Relaxed surfaces of Mg3AlCu2 (Fd-3m)

Miller indices refer to the conventional cell with roughly a = 11.8 Å. A slab's termination, or an adsorbate's site, needn't be the most stable one. Unless it was free, the lattice is the bulk crystal's, which may come from another functional.

A (111) slab (8 Al, 16 Cu and 24 Mg atoms), relaxed in r2SCAN with the first 24 atoms held:
48
Lattice="8.2493 0 0 -4.1247 7.1441 0 0 0 26.2959" pbc="T T F"
Mg -0.411 2.144 5.967
Mg 4.536 2.144 5.967
Mg 2.062 6.428 5.967
Cu -2.062 4.429 6.084
Cu -3.383 6.716 6.084
Cu -0.742 6.716 6.084
Cu 2.062 3.572 6.718
Al 2.062 1.228 7.232
Al 0.032 4.744 7.232
Al 4.093 4.744 7.232
Cu -2.062 5.953 8.175
Mg 4.598 0.273 8.477
Mg 7.776 0.273 8.477
Mg 6.187 3.026 8.477
Cu 0.691 2.781 8.726
Cu 3.433 2.781 8.726
Cu 2.062 5.155 8.726
Mg 2.062 0.68 10.188
Mg -0.442 5.018 10.188
Mg 4.567 5.018 10.188
Al 2.062 3.572 10.669
Mg -0.442 2.126 11.15
Mg 4.567 2.126 11.15
Mg 2.062 6.464 11.15
Cu 2.062 2.023 12.662
Cu 0.721 4.346 12.662
Cu 3.404 4.346 12.662
Mg -2.062 4.078 12.85
Mg -3.687 6.891 12.85
Mg -0.438 6.891 12.85
Cu 6.187 1.191 13.218
Al -0.007 2.377 14.063
Al 4.132 2.377 14.063
Al 2.062 5.962 14.063
Cu 2.062 3.572 14.848
Mg 2.062 0.679 15.271
Mg -0.443 5.019 15.271
Mg 4.568 5.019 15.271
Cu 4.864 0.427 15.47
Cu 7.509 0.427 15.47
Cu 6.187 2.718 15.47
Mg 0.425 2.627 16.941
Mg 3.7 2.627 16.941
Mg 2.062 5.463 16.941
Al 6.187 1.191 17.574
Mg -2.062 4.166 17.872
Mg -3.61 6.847 17.872
Mg -0.515 6.847 17.872

A (111) slab with Cl added as an adsorbate (8 Al, 1 Cl, 16 Cu and 24 Mg atoms), relaxed in r2SCAN with the first 24 atoms held:
49
Lattice="8.2493 0 0 -4.1247 7.1441 0 0 0 26.2959" pbc="T T F"
Mg -0.411 2.144 5.967
Mg 4.536 2.144 5.967
Mg 2.062 6.428 5.967
Cu -2.062 4.429 6.084
Cu -3.383 6.716 6.084
Cu -0.742 6.716 6.084
Cu 2.062 3.572 6.718
Al 2.062 1.228 7.232
Al 0.032 4.744 7.232
Al 4.093 4.744 7.232
Cu -2.062 5.953 8.175
Mg 4.598 0.273 8.477
Mg 7.776 0.273 8.477
Mg 6.187 3.026 8.477
Cu 0.691 2.781 8.726
Cu 3.433 2.781 8.726
Cu 2.062 5.155 8.726
Mg 2.062 0.68 10.188
Mg -0.442 5.018 10.188
Mg 4.567 5.018 10.188
Al 2.062 3.572 10.669
Mg -0.442 2.126 11.15
Mg 4.567 2.126 11.15
Mg 2.062 6.464 11.15
Cu 2.062 2.019 12.658
Cu 0.717 4.349 12.658
Cu 3.407 4.349 12.658
Mg -2.062 4.078 12.855
Mg -3.687 6.891 12.855
Mg -0.438 6.891 12.855
Cu 6.187 1.191 13.184
Al -0.01 2.375 14.057
Al 4.135 2.375 14.057
Al 2.062 5.965 14.057
Cu 2.062 3.572 14.815
Mg 2.062 0.678 15.29
Mg -0.444 5.019 15.29
Mg 4.569 5.019 15.29
Cu 4.88 0.436 15.461
Cu 7.494 0.436 15.461
Cu 6.187 2.7 15.461
Mg 0.446 2.639 16.936
Mg 3.678 2.639 16.936
Mg 2.062 5.438 16.936
Al 6.187 1.191 17.602
Mg -2.062 4.053 17.841
Mg -3.708 6.904 17.841
Mg -0.416 6.904 17.841
Cl -2.062 5.953 19.483

A (111) slab with Cl added as an adsorbate (8 Al, 1 Cl, 16 Cu and 24 Mg atoms), relaxed in r2SCAN with the first 24 atoms held:
49
Lattice="8.2493 0 0 -4.1247 7.1441 0 0 0 26.2959" pbc="T T F"
Mg -2.062 4.165 5.942
Mg -3.611 6.847 5.942
Mg -0.514 6.847 5.942
Al 6.187 1.191 6.24
Mg 0.424 2.626 6.874
Mg 3.701 2.626 6.874
Mg 2.062 5.464 6.874
Cu 4.864 0.427 8.346
Cu 7.51 0.427 8.346
Cu 6.187 2.718 8.346
Mg 2.062 0.68 8.541
Mg -0.443 5.018 8.541
Mg 4.567 5.018 8.541
Cu 2.062 3.572 8.961
Al 0 2.381 9.759
Al 4.125 2.381 9.759
Al 2.062 5.953 9.759
Cu 6.187 1.191 10.566
Mg -2.062 4.083 10.962
Mg -3.683 6.889 10.962
Mg -0.442 6.889 10.962
Cu 2.062 2.017 11.15
Cu 0.716 4.349 11.15
Cu 3.409 4.349 11.15
Mg -0.457 2.118 12.66
Mg 4.579 2.118 12.66
Mg 2.061 6.48 12.652
Al 2.061 3.582 13.125
Mg -0.442 5.032 13.638
Mg 4.562 5.032 13.638
Mg 2.06 0.681 13.653
Cu 0.7 2.784 15.085
Cu 3.418 2.784 15.085
Cu 2.059 5.153 15.058
Mg 6.184 3.038 15.328
Mg 4.622 0.289 15.365
Mg 7.745 0.289 15.364
Cu -2.066 5.947 15.677
Al 2.059 1.22 16.597
Al 0.049 4.76 16.556
Al 4.069 4.76 16.556
Cu 2.059 3.57 17.114
Cu -3.428 6.737 17.737
Cu -0.705 6.737 17.737
Cu -2.066 4.558 17.769
Mg -0.313 2.133 17.916
Mg 4.431 2.133 17.917
Mg 2.058 6.35 17.882
Cl 6.183 2.91 19.533

A (111) slab with Cl added as an adsorbate (8 Al, 1 Cl, 16 Cu and 24 Mg atoms), relaxed in r2SCAN with the first 24 atoms held:
49
Lattice="8.2493 0 0 -4.1247 7.1441 0 0 0 26.2959" pbc="T T F"
Mg -0.411 2.144 5.967
Mg 4.536 2.144 5.967
Mg 2.062 6.428 5.967
Cu -2.062 4.429 6.084
Cu -3.383 6.716 6.084
Cu -0.742 6.716 6.084
Cu 2.062 3.572 6.718
Al 2.062 1.228 7.232
Al 0.032 4.744 7.232
Al 4.093 4.744 7.232
Cu -2.062 5.953 8.175
Mg 4.598 0.273 8.477
Mg 7.776 0.273 8.477
Mg 6.187 3.026 8.477
Cu 0.691 2.781 8.726
Cu 3.433 2.781 8.726
Cu 2.062 5.155 8.726
Mg 2.062 0.68 10.188
Mg -0.442 5.018 10.188
Mg 4.567 5.018 10.188
Al 2.062 3.572 10.669
Mg -0.442 2.126 11.15
Mg 4.567 2.126 11.15
Mg 2.062 6.464 11.15
Cu 2.062 2.02 12.661
Cu 0.718 4.348 12.661
Cu 3.407 4.348 12.661
Mg -2.062 4.078 12.855
Mg -3.687 6.891 12.855
Mg -0.438 6.891 12.855
Cu 6.187 1.191 13.226
Al -0.004 2.379 14.068
Al 4.129 2.379 14.068
Al 2.062 5.958 14.068
Cu 2.062 3.572 14.842
Mg 2.062 0.691 15.27
Mg -0.433 5.013 15.27
Mg 4.557 5.013 15.27
Cu 4.87 0.43 15.497
Cu 7.504 0.43 15.497
Cu 6.187 2.712 15.497
Mg 0.439 2.635 16.972
Mg 3.685 2.635 16.972
Mg 2.062 5.446 16.972
Al 6.187 1.191 17.618
Mg -2.062 4.175 17.84
Mg -3.603 6.843 17.84
Mg -0.522 6.843 17.84
Cl 2.062 3.572 18.729

A (111) slab with Cl added as an adsorbate (8 Al, 1 Cl, 16 Cu and 24 Mg atoms), relaxed in r2SCAN with the first 24 atoms held:
49
Lattice="8.2493 0 0 -4.1247 7.1441 0 0 0 26.2959" pbc="T T F"
Mg -0.411 2.144 5.967
Mg 4.536 2.144 5.967
Mg 2.062 6.428 5.967
Cu -2.062 4.429 6.084
Cu -3.383 6.716 6.084
Cu -0.742 6.716 6.084
Cu 2.062 3.572 6.718
Al 2.062 1.228 7.232
Al 0.032 4.744 7.232
Al 4.093 4.744 7.232
Cu -2.062 5.953 8.175
Mg 4.598 0.273 8.477
Mg 7.776 0.273 8.477
Mg 6.187 3.026 8.477
Cu 0.691 2.781 8.726
Cu 3.433 2.781 8.726
Cu 2.062 5.155 8.726
Mg 2.062 0.68 10.188
Mg -0.442 5.018 10.188
Mg 4.567 5.018 10.188
Al 2.062 3.572 10.669
Mg -0.442 2.126 11.15
Mg 4.567 2.126 11.15
Mg 2.062 6.464 11.15
Cu 2.062 2.019 12.65
Cu 0.719 4.351 12.669
Cu 3.405 4.351 12.669
Mg -2.062 4.091 12.827
Mg -3.686 6.895 12.845
Mg -0.439 6.895 12.845
Cu 6.187 1.193 13.249
Al 0.005 2.365 14.055
Al 4.12 2.365 14.055
Al 2.062 5.975 14.053
Cu 2.062 3.578 14.847
Mg 2.062 0.696 15.241
Mg -0.447 5.025 15.27
Mg 4.572 5.025 15.27
Cu 6.187 2.78 15.355
Cu 4.864 0.426 15.527
Cu 7.51 0.426 15.527
Mg 0.436 2.643 16.941
Mg 3.689 2.643 16.941
Mg 2.062 5.439 16.894
Al 6.187 1.36 17.466
Mg -2.062 4.188 17.852
Mg -3.592 6.862 17.861
Mg -0.532 6.862 17.861
Cl 2.062 6.502 19.169

A (111) slab with OH added as an adsorbate (8 Al, 16 Cu, 1 H, 24 Mg and 1 O atoms), relaxed in r2SCAN with the first 24 atoms held:
50
Lattice="8.2493 0 0 -4.1247 7.1441 0 0 0 26.2959" pbc="T T F"
Mg -0.411 2.144 5.967
Mg 4.536 2.144 5.967
Mg 2.062 6.428 5.967
Cu -2.062 4.429 6.084
Cu -3.383 6.716 6.084
Cu -0.742 6.716 6.084
Cu 2.062 3.572 6.718
Al 2.062 1.228 7.232
Al 0.032 4.744 7.232
Al 4.093 4.744 7.232
Cu -2.062 5.953 8.175
Mg 4.598 0.273 8.477
Mg 7.776 0.273 8.477
Mg 6.187 3.026 8.477
Cu 0.691 2.781 8.726
Cu 3.433 2.781 8.726
Cu 2.062 5.155 8.726
Mg 2.062 0.68 10.188
Mg -0.442 5.018 10.188
Mg 4.567 5.018 10.188
Al 2.062 3.572 10.669
Mg -0.442 2.126 11.15
Mg 4.567 2.126 11.15
Mg 2.062 6.464 11.15
Cu 2.063 2.017 12.66
Cu 0.716 4.348 12.661
Cu 3.409 4.348 12.661
Mg -2.062 4.075 12.845
Mg -3.688 6.891 12.844
Mg -0.436 6.891 12.845
Cu 6.187 1.19 13.193
Al -0.015 2.371 14.057
Al 4.141 2.371 14.056
Al 2.063 5.971 14.056
Cu 2.063 3.571 14.811
Mg 2.063 0.69 15.259
Mg -0.431 5.01 15.26
Mg 4.557 5.01 15.26
Cu 4.878 0.433 15.48
Cu 7.498 0.433 15.48
Cu 6.188 2.701 15.48
Mg 0.449 2.637 16.949
Mg 3.678 2.638 16.949
Mg 2.063 5.435 16.949
Al 6.188 1.188 17.634
Mg -2.061 4.106 17.83
Mg -3.658 6.873 17.832
Mg -0.464 6.874 17.83
O -2.06 5.949 18.79
H -2.059 5.949 19.756

A (111) slab with OH added as an adsorbate (8 Al, 16 Cu, 1 H, 24 Mg and 1 O atoms), relaxed in r2SCAN with the first 24 atoms held:
50
Lattice="8.2493 0 0 -4.1247 7.1441 0 0 0 26.2959" pbc="T T F"
Mg -0.411 2.144 5.967
Mg 4.536 2.144 5.967
Mg 2.062 6.428 5.967
Cu -2.062 4.429 6.084
Cu -3.383 6.716 6.084
Cu -0.742 6.716 6.084
Cu 2.062 3.572 6.718
Al 2.062 1.228 7.232
Al 0.032 4.744 7.232
Al 4.093 4.744 7.232
Cu -2.062 5.953 8.175
Mg 4.598 0.273 8.477
Mg 7.776 0.273 8.477
Mg 6.187 3.026 8.477
Cu 0.691 2.781 8.726
Cu 3.433 2.781 8.726
Cu 2.062 5.155 8.726
Mg 2.062 0.68 10.188
Mg -0.442 5.018 10.188
Mg 4.567 5.018 10.188
Al 2.062 3.572 10.669
Mg -0.442 2.126 11.15
Mg 4.567 2.126 11.15
Mg 2.062 6.464 11.15
Cu 2.062 2.016 12.651
Cu 0.714 4.35 12.651
Cu 3.41 4.35 12.651
Mg -2.062 4.079 12.855
Mg -3.686 6.891 12.855
Mg -0.439 6.891 12.855
Cu 6.187 1.191 13.233
Al -0.004 2.379 14.082
Al 4.128 2.379 14.082
Al 2.062 5.958 14.082
Cu 2.062 3.572 14.773
Mg 2.062 0.687 15.272
Mg -0.437 5.015 15.272
Mg 4.561 5.015 15.272
Cu 4.869 0.43 15.491
Cu 7.505 0.43 15.491
Cu 6.187 2.712 15.491
Mg 0.49 2.664 17.023
Mg 3.635 2.664 17.023
Mg 2.062 5.388 17.023
Al 6.187 1.191 17.6
Mg -2.062 4.172 17.839
Mg -3.605 6.844 17.839
Mg -0.52 6.844 17.839
O 2.062 3.572 18.032
H 2.062 3.572 18.998
